Relaxed crystal structures

Li2CuSb (F-43m), relaxed in r2SCAN+rVV10:
{"group": "F-43m", "cell": {"a": 6.271}, "sites": [["Sb", "4a", 0, 0, 0], ["Li", "4b", 0.5, 0.5, 0.5], ["Cu", "4c", 0.25, 0.25, 0.25], ["Li", "4d", 0.75, 0.75, 0.75]]}

Li2CuAs (P63/mmc), relaxed in r2SCAN+rVV10:
{"group": "P6_3/mmc", "cell": {"a": 4.14, "c": 7.878}, "sites": [["Li", "4f", "1/3", "2/3", 0.5855], ["Cu", "2b", 0, 0, 0.25], ["As", "2c", "1/3", "2/3", 0.25]]}

Li2CuN (P6/mmm), relaxed in r2SCAN+rVV10:
{"group": "P6/mmm", "cell": {"a": 3.673, "c": 3.638}, "sites": [["N", "1a", 0, 0, 0], ["Cu", "1b", 0, 0, 0.5], ["Li", "2c", "1/3", "2/3", 0]]}

Li2CuN (P63/mmc), relaxed in r2SCAN+rVV10:
{"group": "P6_3/mmc", "cell": {"a": 3.658, "c": 7.298}, "sites": [["N", "2a", 0, 0, 0], ["Cu", "2b", 0, 0, 0.25], ["Li", "4f", "1/3", "2/3", 0.0301]]}

Li2CuN (P-3m1), relaxed in r2SCAN+rVV10:
{"group": "P-3m1", "cell": {"a": 3.656, "c": 3.645}, "sites": [["Li", "2d", "1/3", "2/3", 0.4129], ["Cu", "1a", 0, 0, 0], ["N", "1b", 0, 0, 0.5]]}

Li2CuSb (P63/mmc), relaxed in r2SCAN+rVV10:
{"group": "P6_3/mmc", "cell": {"a": 4.421, "c": 8.414}, "sites": [["Li", "4f", "1/3", "2/3", 0.5887], ["Cu", "2b", 0, 0, 0.25], ["Sb", "2c", "1/3", "2/3", 0.25]]}

Li2CuAs (F-43m), relaxed in r2SCAN+rVV10:
{"group": "F-43m", "cell": {"a": 5.914}, "sites": [["As", "4a", 0, 0, 0], ["Li", "4b", 0.5, 0.5, 0.5], ["Cu", "4c", 0.25, 0.25, 0.25], ["Li", "4d", 0.75, 0.75, 0.75]]}

Li2CuN (Pnma), relaxed in r2SCAN+rVV10:
{"group": "Pnma", "cell": {"a": 4.93, "b": 3.738, "c": 9.107}, "sites": [["N", "4c", 0.2631, 0.25, 0.4049], ["Cu", "4c", 0.5266, 0.25, 0.2558], ["Li", "4c", 0.4256, 0.75, 0.442], ["Li", "4c", -0.0421, 0.75, 0.4183]]}

Li2CuN (Cmcm), relaxed in r2SCAN+rVV10:
{"group": "Cmcm", "cell": {"a": 3.711, "b": 9.215, "c": 4.884}, "sites": [["Li", "8f", 0, 0.32, 0.0194], ["Cu", "4a", 0, 0, 0], ["N", "4c", 0, 0.8446, 0.25]]}
